Relaxed surfaces of TiW4Si3 (I4/mcm)

Miller indices refer to the conventional cell with roughly a = 9.6 Å, c = 5.0 Å. A slab's termination, or an adsorbate's site, needn't be the most stable one. Unless it was free, the lattice is the bulk crystal's, which may come from another functional.

A (101) slab (18 Si, 6 Ti and 24 W atoms), relaxed in r2SCAN:
48
Lattice="7.2518 0 0 0.8241 7.2049 0 0 0 27.1856" pbc="T T F"
Si 1.994 1.702 7.811
W 1.517 4.175 7.762
Si 5.604 0.747 7.92
Ti 6.333 5.382 7.942
W 4.23 2.92 8.253
Si 3.596 5.379 8.424
W 1.433 6.826 8.443
W 6.992 2.663 8.921
W 3.525 0.335 9.484
Si 7.792 4.841 10.033
W 2.588 3.319 10.174
Si 1.244 1.131 10.325
Ti 5.261 4.707 10.25
W 6.967 7.188 10.465
Si 4.847 2.172 10.717
W 2.624 5.894 11.1
W 7.085 2.779 11.749
Si 4.871 6.516 12.095
W 2.744 1.488 12.386
Si 0.416 0.365 12.506
Ti 4.447 3.988 12.502
W 7.089 5.368 12.619
Si 1.881 3.844 12.868
W 5.334 1.186 13.283
W 2.742 6.019 13.903
Si 6.195 3.361 14.318
W 0.987 1.837 14.567
Ti 3.629 3.216 14.683
Si 7.66 6.84 14.68
W 5.332 5.717 14.8
Si 3.205 0.688 15.091
W 0.991 4.426 15.437
W 5.452 1.311 16.085
Si 3.229 5.033 16.468
W 1.109 0.016 16.72
Ti 2.815 2.498 16.935
Si 6.832 6.074 16.86
W 5.488 3.886 17.012
Si 0.284 2.364 17.152
W 4.551 6.869 17.701
W 1.084 4.542 18.265
W 6.643 0.379 18.743
Si 4.479 1.826 18.762
W 3.846 4.285 18.933
Ti 1.743 1.823 19.244
Si 2.472 6.458 19.266
W 6.559 3.03 19.423
Si 6.082 5.503 19.374

A (110) slab (24 Si, 8 Ti and 32 W atoms), relaxed in r2SCAN:
64
Lattice="7.2518 0 0 -3.2965 9.2063 0 0 0 28.3947" pbc="T T F"
Si -0.354 1.144 7.398
Si -2.813 8.083 7.388
Si 3.236 1.159 8.377
Si 1.521 5.728 8.352
W 1.05 2.969 8.514
W -0.554 7.604 8.496
W 2.057 8.516 8.471
W 3.539 3.867 8.587
W 3.844 6.51 9.337
W 5.462 2.021 9.361
W 0.997 0.353 9.453
W -0.705 4.956 9.458
Ti 1.166 6.911 10.746
Ti 2.791 2.299 10.781
Si 0.215 2.699 10.813
Si 4.518 4.216 10.807
Ti 1.964 4.608 10.764
Si -1.411 7.268 10.792
Si 2.902 8.839 10.778
Ti 0.343 9.204 10.763
W 5.45 1.958 12.143
W -0.693 4.955 12.135
W 3.807 6.553 12.133
W 0.966 0.34 12.173
Si 1.56 5.76 13.049
Si 3.212 1.145 13.057
W 1.102 2.995 13.173
W 3.674 3.917 13.178
W -0.535 7.592 13.166
W 2.029 8.511 13.157
Si 6.837 1.154 14.199
Si -1.236 3.45 14.199
Si -2.061 5.756 14.196
Si -2.881 8.053 14.196
W 1.927 0.696 15.238
W 4.49 1.614 15.228
W 0.282 5.289 15.216
W 2.853 6.211 15.222
Si 2.396 3.446 15.346
Si 0.743 8.061 15.338
W 2.989 8.866 16.222
W 0.149 2.653 16.262
W 4.649 4.252 16.259
W -1.495 7.248 16.252
Ti 3.612 0.002 17.632
Si 1.053 0.368 17.617
Si 5.366 1.938 17.603
Ti 2.789 2.296 17.649
Ti 1.991 4.598 17.631
Si -0.563 4.99 17.587
Si 3.74 6.507 17.582
Ti 1.164 6.907 17.613
W 4.66 4.25 18.937
W 2.958 8.853 18.942
W -1.507 7.186 19.033
W 0.112 2.696 19.057
W 0.417 5.339 19.808
W 1.899 0.69 19.923
W 4.51 1.602 19.899
W 2.905 6.237 19.881
Si 2.435 3.479 20.043
Si 0.719 8.047 20.018
Si 6.768 1.124 21.007
Si 4.309 8.062 20.997

A (001) slab (30 Si, 10 Ti and 40 W atoms), relaxed in r2SCAN with the first 32 atoms held:
80
Lattice="9.6553 0 0 0 9.6553 0 0 0 25.7411" pbc="T T F"
W 2.172 0.709 11.037
Si 6.45 1.622 11.037
W 8.947 2.172 11.037
W 4.119 2.655 11.037
Si 1.622 3.205 11.037
W 7 4.119 11.037
W 2.655 5.536 11.037
Si 8.033 6.45 11.037
W 5.536 7 11.037
W 0.709 7.483 11.037
Si 3.205 8.033 11.037
W 7.483 8.947 11.037
Si 0 0 12.259
Ti 4.828 0 12.259
Ti 0 4.828 12.259
Si 4.828 4.828 12.259
W 7.483 0.709 13.482
Si 3.205 1.622 13.482
W 0.709 2.172 13.482
W 5.536 2.655 13.482
Si 8.033 3.205 13.482
W 2.655 4.119 13.482
W 7 5.536 13.482
Si 1.622 6.45 13.482
W 4.119 7 13.482
W 8.947 7.483 13.482
Si 6.45 8.033 13.482
W 2.172 8.947 13.482
Si 0 0 14.704
Ti 4.828 0 14.704
Ti 0 4.828 14.704
Si 4.828 4.828 14.704
Si 0 0 7.395
Ti 4.828 0 7.364
Ti 0 4.828 7.364
Si 4.828 4.828 7.395
Si 3.167 1.66 8.637
Si 7.995 3.167 8.637
Si 1.66 6.488 8.637
Si 6.488 7.995 8.637
W 7.49 0.652 8.672
W 0.652 2.165 8.672
W 5.48 2.662 8.672
W 2.662 4.175 8.672
W 6.993 5.48 8.672
W 4.175 6.993 8.672
W 9.003 7.49 8.672
W 2.165 9.003 8.672
Si 0 0 9.828
Ti 4.828 0 9.784
Ti 0 4.828 9.784
Si 4.828 4.828 9.828
W 2.195 0.725 15.915
Si 6.406 1.578 15.945
W 8.931 2.195 15.915
W 4.103 2.633 15.915
Si 1.578 3.25 15.945
W 7.022 4.103 15.915
W 2.633 5.552 15.915
Si 8.077 6.406 15.945
W 5.552 7.022 15.915
W 0.725 7.461 15.915
Si 3.25 8.077 15.945
W 7.461 8.931 15.915
Si 0 0 17.226
Si 4.828 4.828 17.226
Ti 4.828 0 17.464
Ti 0 4.828 17.464
W 7.478 0.692 18.156
W 0.692 2.178 18.156
W 5.52 2.65 18.156
W 2.65 4.135 18.156
W 7.005 5.52 18.156
W 4.135 7.005 18.156
W 8.963 7.478 18.156
W 2.178 8.963 18.156
Si 3.19 1.638 18.507
Si 8.017 3.19 18.507
Si 1.638 6.466 18.507
Si 6.466 8.017 18.507

A (211) slab (24 Si, 8 Ti and 32 W atoms), relaxed in r2SCAN:
64
Lattice="7.2518 0 0 -2.4724 9.7102 0 0 0 27.7123" pbc="T T F"
Si 3.179 4.941 7.477
W 0.997 3.688 7.759
Si 6.113 2.286 7.989
Si -1.054 7.255 8.035
Ti 3.569 2.183 8.103
W 5.466 4.807 8.608
W 1.157 6.135 8.695
W 0.223 9.327 8.934
W 3.704 6.791 9.255
W 0.966 1.703 9.414
W 5.299 0.351 9.499
Si -2.157 8.897 9.507
Ti 2.819 3.964 9.835
Si 0.235 4.345 10.164
W 5.46 2.862 10.549
Si 1.631 8.032 10.539
Si 3.232 1.579 10.629
W -0.702 6.916 10.691
Si 4.565 5.409 11.168
Si 6.863 0.795 11.422
Ti 2.008 5.658 11.446
W 3.843 8.036 11.804
W -0.553 9.436 11.8
W 1.102 2.848 11.999
W 4.513 0.407 12.495
W 3.684 3.509 12.63
W -0.666 4.955 12.67
Si 6.02 2.446 13.044
Ti 1.143 7.329 13.023
Si -1.418 7.591 13.322
Si 2.398 1.627 13.818
W 3.81 6.096 13.768
W 0.146 0.451 13.944
Si 1.557 4.919 13.895
Si 2.9 8.666 14.39
Si 5.187 4.101 14.668
Ti 0.34 8.927 14.69
W 4.622 1.591 15.042
W 0.271 3.037 15.082
W -0.557 6.139 15.217
W 2.853 3.698 15.713
W 2.036 6.82 15.913
W 4.892 8.221 15.909
Ti 1.948 0.888 16.266
Si 4.345 5.751 16.291
Si 6.643 1.137 16.544
W 2.184 9.34 17.021
Si 0.723 4.967 17.083
W 5.747 3.685 17.163
Si -0.148 8.224 17.173
Si 3.72 2.202 17.549
Ti 1.136 2.583 17.877
W -1.344 6.195 18.214
Si 3.64 7.36 18.205
W 2.99 4.843 18.299
W -2.221 9.466 18.457
W 1.26 6.93 18.778
W 2.798 0.411 19.018
W 5.741 1.739 19.105
Ti 0.386 4.363 19.609
Si 5.094 4.26 19.724
Si 2.537 9.002 19.677
W 2.958 2.859 19.954
Si 0.777 1.605 20.235

A (100) slab (18 Si, 6 Ti and 24 W atoms), relaxed in r2SCAN:
48
Lattice="4.8894 0 0 0 9.6553 0 0 0 29.7059" pbc="T T F"
W 2.445 0.67 7.648
W 0 8.986 7.648
Si 0 1.697 8.376
Si 2.445 7.959 8.376
W 2.445 2.581 9.386
W 0 7.074 9.386
Si 1.222 4.828 9.772
Si 3.667 4.828 9.772
Ti 1.222 0 10.082
Ti 3.667 0 10.082
W 0 2.687 10.755
W 2.445 6.968 10.755
Si 2.445 1.628 11.69
Si 0 8.027 11.69
W 2.445 4.157 12.146
W 0 5.499 12.146
W 0 0.739 12.686
W 2.445 8.916 12.686
Si 0 3.227 13.24
Si 2.445 6.429 13.24
W 2.445 2.191 14.143
W 0 7.465 14.143
Si 1.222 0 14.853
Si 3.667 0 14.853
Ti 1.222 4.828 14.853
Ti 3.667 4.828 14.853
W 0 2.191 15.563
W 2.445 7.465 15.563
Si 2.445 3.227 16.466
Si 0 6.429 16.466
W 2.445 0.739 17.02
W 0 8.916 17.02
W 0 4.157 17.56
W 2.445 5.499 17.56
Si 0 1.628 18.016
Si 2.445 8.027 18.016
W 2.445 2.687 18.951
W 0 6.968 18.951
Ti 1.222 0 19.624
Ti 3.667 0 19.624
Si 1.222 4.828 19.934
Si 3.667 4.828 19.934
W 0 2.581 20.32
W 2.445 7.074 20.32
Si 2.445 1.697 21.329
Si 0 7.959 21.329
W 0 0.67 22.058
W 2.445 8.986 22.058

A (112) slab (30 Si, 10 Ti and 40 W atoms), relaxed in r2SCAN:
80
Lattice="7.2518 0 0 0 13.6547 0 0 0 26.2479" pbc="T T F"
Ti 4.46 3.414 7.403
Si 1.904 3.414 7.84
W 1.653 8.809 8.093
W 1.653 11.673 8.093
Si 0.246 0.153 8.154
Si 0.246 6.675 8.154
W 2.686 1.045 8.284
W 2.686 5.782 8.284
Si 4.044 7.942 8.461
Si 4.044 12.54 8.461
W 5.301 1.059 9.061
W 5.301 5.768 9.061
Si 6.169 3.414 9.376
W 6.349 8.768 9.367
Ti 3.63 10.241 9.397
W 6.349 11.715 9.367
Ti 3.654 3.414 9.698
W 0.974 2.042 9.996
W 0.974 4.786 9.996
Si 1.047 10.241 10.157
W 1.929 7.84 10.386
W 1.929 12.642 10.386
Si 6.86 0.01 10.797
Si 6.86 6.817 10.797
Si 3.221 1.137 10.865
Si 3.221 5.69 10.865
W 4.506 7.859 11.282
W 4.506 12.623 11.282
Si 5.382 10.241 11.431
W 5.461 2.036 11.636
W 5.461 4.791 11.636
Ti 2.804 3.414 11.979
Ti 2.862 10.241 11.961
Si 0.238 3.414 12.344
W 0.13 8.89 12.32
W 0.13 11.592 12.32
W 1.092 1.024 12.658
W 1.092 5.803 12.658
Si 6.016 6.842 13.124
Si 2.39 7.971 13.124
Si 2.39 12.511 13.124
Si 6.016 13.64 13.124
W 3.688 1.024 13.59
W 3.688 5.803 13.59
Si 4.541 3.414 13.904
W 4.65 8.89 13.928
W 4.65 11.592 13.928
Ti 1.975 3.414 14.269
Ti 1.918 10.241 14.287
W 6.57 2.036 14.612
W 6.57 4.791 14.612
Si 6.649 10.241 14.817
W 0.273 7.859 14.966
W 0.273 12.623 14.966
Si 1.558 1.137 15.383
Si 1.558 5.69 15.383
Si 5.171 0.01 15.451
Si 5.171 6.817 15.451
W 2.85 7.84 15.862
W 2.85 12.642 15.862
Si 3.732 10.241 16.091
W 3.805 2.042 16.251
W 3.805 4.786 16.251
Ti 1.125 3.414 16.55
Si 5.862 3.414 16.872
W 5.682 8.768 16.881
Ti 1.15 10.241 16.851
W 5.682 11.715 16.881
W 6.73 1.059 17.187
W 6.73 5.768 17.187
Si 0.735 7.942 17.787
Si 0.735 12.54 17.787
W 2.093 1.045 17.964
W 2.093 5.782 17.964
Si 4.533 0.153 18.094
Si 4.533 6.675 18.094
W 3.126 8.809 18.155
W 3.126 11.673 18.155
Si 2.876 3.414 18.408
Ti 0.319 3.414 18.845

A (321) slab (30 Si, 10 Ti and 40 W atoms), relaxed in r2SCAN:
80
Lattice="7.2518 0 0 3.1312 13.3808 0 0 0 25.7322" pbc="T T F"
Si 3.151 4.139 7.438
Si 6.154 6.403 7.448
Ti 7.647 12.884 7.556
Si 1.918 0.033 7.726
W 7.491 8.579 7.862
W 1.016 2.806 7.981
W 5.722 10.825 7.982
W 8.376 5.493 8.345
W 2.79 9.413 8.344
Si 6.1 1.441 8.406
Si 5.084 8.396 8.394
Ti 3.595 1.777 8.609
W 5.495 4.155 8.58
W 3.69 6.288 8.744
W 3.001 12.176 8.665
Si 8.069 10.881 8.819
Si 8.852 7.739 9.717
W 0.937 1.368 10.048
Ti 2.801 3.678 9.97
Si 4.376 10.387 9.969
W 5.907 12.535 10.038
W 6.523 6.74 10.105
Si 7.486 4.095 10.19
W 8.449 13.342 10.451
W 6.729 9.475 10.555
W 5.475 2.713 10.869
Si 4.576 5.341 10.907
W 3.836 8.074 10.905
W 9.248 10.267 11.044
Ti 2.017 5.682 11.124
Si 3.547 12.391 11.104
Si 3.237 1.517 11.242
Si 7.187 11.778 12.071
Si 6.844 0.997 12.277
W 1.116 3.083 12.341
Ti 8.396 7.684 12.258
W 4.925 10.672 12.443
W 6.582 5.274 12.485
Si 5.838 8.018 12.482
W 3.684 3.872 12.791
W 1.919 0.087 12.941
W 9.404 12.065 13.247
W 3.81 6.668 13.29
Si 2.897 9.322 13.25
W 4.487 0.876 13.391
Si 6.012 2.961 13.455
Ti 7.591 9.656 13.474
Si 1.548 5.562 13.662
Si 2.367 2.442 14.49
Si 5.188 4.949 14.628
Ti 6.718 11.657 14.609
W 6.738 7.073 14.688
W 4.898 9.265 14.827
Si 4.159 11.998 14.825
W 7.381 1.246 14.863
W 2.006 7.865 15.177
W 7.537 3.998 15.282
Si 8.5 13.245 15.543
W 9.464 10.6 15.627
W 4.666 2.591 15.685
W 2.827 4.805 15.694
Ti 2.802 0.281 15.762
Si 4.359 6.952 15.763
Si 7.134 9.601 16.015
Si 7.918 6.459 16.914
W 5.044 11.052 16.989
Ti 2.008 2.182 17.123
W 5.734 5.164 17.067
W 3.24 13.185 17.153
Si 6.756 2.517 17.326
Si 3.651 8.944 17.338
W 5.945 7.927 17.388
W 7.611 11.847 17.388
W 4.587 1.153 17.751
W 3.013 6.515 17.751
W 8.496 8.761 17.87
Si 3.685 3.926 18.006
Ti 1.088 4.455 18.176
Si 2.581 10.937 18.284
Si 5.583 13.201 18.294

A (111) slab (36 Si, 12 Ti and 48 W atoms), relaxed in r2SCAN with the first 36 atoms held:
96
Lattice="10.8227 0 0 -2.2089 10.5949 0 0 0 26.0628" pbc="T T F"
W -0.472 3.009 10.743
W 1.264 5.145 10.743
Si 5.754 2.678 11.345
Si 0.651 9.713 11.345
W 5.141 7.245 11.948
W 6.877 9.381 11.948
Si 1.755 2.972 11.997
W 7.982 3.644 12.147
W 0.16 7.335 12.147
Ti 3.755 1.347 12.339
Si 9.166 1.347 12.339
Si 2.65 6.644 12.339
Ti 8.062 6.644 12.339
W 0.834 0.656 12.531
W 3.835 4.347 12.531
W 6.676 0.746 12.73
Si -0.762 5.019 12.681
W 2.73 9.205 12.73
Si 6.062 5.313 13.333
Si 8.957 8.873 13.333
W -0.271 2.846 13.935
W 1.466 4.982 13.935
Si 4.958 9.168 13.985
W 5.571 2.936 14.134
W 0.361 9.839 14.134
Ti 2.65 2.245 14.327
Si 8.062 2.245 14.327
Si 1.546 7.542 14.327
Ti 6.957 7.542 14.327
W 4.036 6.852 14.519
W 7.037 10.543 14.519
Si 4.65 0.619 14.668
W 8.142 4.805 14.718
W -0.944 6.941 14.718
Si 0.651 0.914 15.32
Si 3.545 4.474 15.32
Si 7.951 1.105 7.587
Si 2.639 7.883 7.587
Si 3.974 1.168 8.123
Ti -0.442 4.759 8.092
Si 4.83 4.826 8.077
Si -1.64 10.18 8.077
Ti 3.877 10.047 8.192
W 7.239 5.564 8.267
W 8.951 7.67 8.267
W 10.22 1.828 8.41
W 2.395 5.514 8.41
Si 1.44 3.229 8.64
W 5.975 2.575 8.671
W 0.797 9.517 8.671
W 4.873 7.386 8.852
W 6.684 9.614 8.852
Si 8.357 3.459 9.002
Si 0.417 7.006 9.002
W 1.964 1.063 9.919
W 3.668 3.158 9.919
Si 7.117 7.412 10.074
W 7.765 1.194 10.196
W 2.514 8.047 10.196
Ti 9.206 5.714 10.267
Ti 4.926 0.394 10.371
Si 10.315 0.407 10.37
Si 3.805 5.711 10.37
W 6.253 5.04 10.543
W -1.56 8.743 10.543
Si 4.675 9.398 10.629
W 6.9 0.577 15.9
W 2.941 9.02 15.9
Si -0.459 4.773 15.954
W 5.763 5.44 16.115
W 8.772 9.14 16.115
Ti 1.488 3.19 16.338
Si 6.918 3.181 16.27
Si 0.396 8.47 16.27
Ti 5.831 8.458 16.372
Si 7.874 6.797 16.547
W 9.445 2.415 16.578
W 1.662 6.154 16.578
W 2.769 0.409 16.799
W 4.472 2.503 16.799
Si 8.936 0.075 17.548
Si 3.848 7.13 17.548
W 8.323 4.629 17.728
W -0.735 6.8 17.728
W 0.493 0.966 17.93
W 3.462 4.618 17.93
Si 5.051 0.293 18.009
W 7.075 1.732 18.184
W 1.846 8.613 18.184
Ti 0.231 4.212 18.357
W 6.101 6.503 18.415
W 7.8 8.593 18.415
Si 2.393 2.454 18.621
Si 5.923 3.984 18.612
Si -0.593 9.281 18.612
Ti 4.739 9.345 18.56

A (301) slab (24 Si, 8 Ti and 32 W atoms), relaxed in r2SCAN:
64
Lattice="9.6553 0 0 4.8277 8.7804 0 0 0 25.4715" pbc="T T F"
Si 3.333 4.934 7.393
Ti 4.409 7.809 7.858
Si 9.519 8.355 7.884
W 10.476 4.305 8.088
W 11.618 7.004 8.167
W 6.96 1.002 8.305
W 5.448 3.981 8.423
Si 8.007 3.538 8.504
Si 6.49 6.583 8.708
Si 4.698 1.672 9.08
Ti 9.724 1.551 9.169
W 8.965 6.171 9.235
W 2.647 0.229 9.345
W 2.645 3.173 9.384
W 4.136 5.917 9.729
Si 12.906 8.498 10.077
Si 11.279 5.62 10.174
W 10.392 8.252 10.515
W 6.989 2.228 10.635
Ti 9.617 3.653 10.647
W 6.996 5.062 10.742
Si 4.817 3.619 10.757
W 5.593 7.916 10.891
Si 1.614 1.773 11.32
Si 8.079 7.638 11.377
W 4.125 1.449 11.825
W 2.665 4.28 12.018
Si 4.842 5.688 12.114
Ti 9.632 5.688 12.078
W 8.931 1.201 12.231
W 12.304 7.133 12.178
Si 8.035 3.792 12.709
Si 6.448 0.904 12.762
W 5.552 3.495 13.24
W 7.007 6.344 13.294
Si 4.813 7.789 13.357
Ti 9.678 7.788 13.394
W 2.163 0.416 13.454
W 10.358 3.247 13.647
Si 11.231 5.838 14.094
Si 3.214 2.923 14.152
W 4.062 5.56 14.581
Si 9.666 1.078 14.715
W 12.315 8.415 14.729
Ti 4.866 1.043 14.825
W 7.494 2.468 14.837
W 8.919 5.224 14.957
Si 8.032 7.857 15.297
Si 6.405 4.978 15.394
W 5.519 7.559 15.742
W 2.183 1.524 16.088
W 11.836 4.467 16.126
W 10.345 7.306 16.237
Ti 4.759 3.145 16.302
Si 9.785 3.025 16.392
Si 12.821 6.893 16.764
W 9.035 0.715 17.048
Si 6.476 1.159 16.968
W 7.523 3.694 17.167
W 7.693 6.472 17.305
W 4.007 0.392 17.383
Si 9.792 5.122 17.587
Ti 5.246 5.667 17.614
Si 6.322 8.543 18.078

A (411) slab (30 Si, 10 Ti and 40 W atoms), relaxed in r2SCAN:
80
Lattice="10.02 0 0 1.0732 10.7694 0 0 0 24.5675" pbc="T T F"
Si 7.35 6.19 7.415
Ti 6.823 0.35 7.484
W 2.914 7.848 7.673
Si 10.356 8.502 7.694
Si 2.601 1.514 8.014
Si 9.064 1.583 7.963
W 5.015 5.204 8.118
Si 5.466 7.634 8.109
W 0.655 3.571 8.241
W 7.583 3.753 8.222
W 5.259 10.157 8.154
Si 2.316 5.51 8.277
W 7.79 8.622 8.319
W 2.157 10.29 8.323
Ti 5.136 2.11 8.505
W 9.62 6.14 8.754
W 9.718 10.294 9.515
Ti 3.25 3.448 9.562
Si 3.799 8.834 9.69
Si 5.93 0.043 9.832
W 1.474 7.644 9.973
W 0.656 1.887 10.082
W 7.088 6.198 10.093
W 7.555 2.03 10.174
Si 5.709 4.045 10.156
Si 8.996 4.153 10.205
W 3.981 6.323 10.219
W 3.183 0.522 10.39
Si 8.76 8.114 10.537
Ti 1.455 4.746 10.669
W 6.06 8.65 10.795
Si 1.975 10.113 10.761
W 5.062 2.05 11.57
Ti 9.682 6.037 11.743
Si 9.129 0.648 11.781
Si 2.331 2.662 11.893
W 7.914 10.246 12.138
W 7.156 4.455 12.222
W 3.56 8.758 12.223
W 3.954 4.588 12.344
Si 2.092 6.669 12.273
Si 5.422 6.677 12.294
W 10.379 8.891 12.345
W 9.621 3.1 12.429
Si 5.183 10.684 12.675
Si 7.332 1.928 12.787
Ti 7.853 7.308 12.825
W 1.379 0.526 12.997
Si 5.54 3.233 13.806
W 1.455 4.696 13.772
Ti 6.06 8.6 13.898
Si 8.775 5.232 14.03
W 3.258 2.055 14.178
W 3.534 7.023 14.348
W 8.907 0.547 14.393
Si 8.539 9.193 14.362
Si 1.806 9.301 14.412
W 5.785 0.69 14.486
W 10.447 7.148 14.474
W 6.041 5.702 14.594
Si 0.511 2.533 14.735
Si 3.715 4.511 14.877
Ti 4.264 9.898 15.006
W 7.816 3.052 15.053
W 7.915 7.206 15.813
Ti 1.305 0.467 16.062
W 5.357 3.056 16.245
W 9.745 4.723 16.248
Si 5.198 7.836 16.29
W 9.952 9.592 16.346
W 6.86 9.775 16.327
W 2.256 3.189 16.413
W 2.499 8.142 16.45
Si 2.049 5.712 16.459
Si 7.398 0.994 16.604
Si 3.84 1.063 16.554
Si 7.178 4.844 16.874
W 4.601 5.498 16.895
Ti 9.638 2.226 17.083
Si 10.185 7.156 17.152
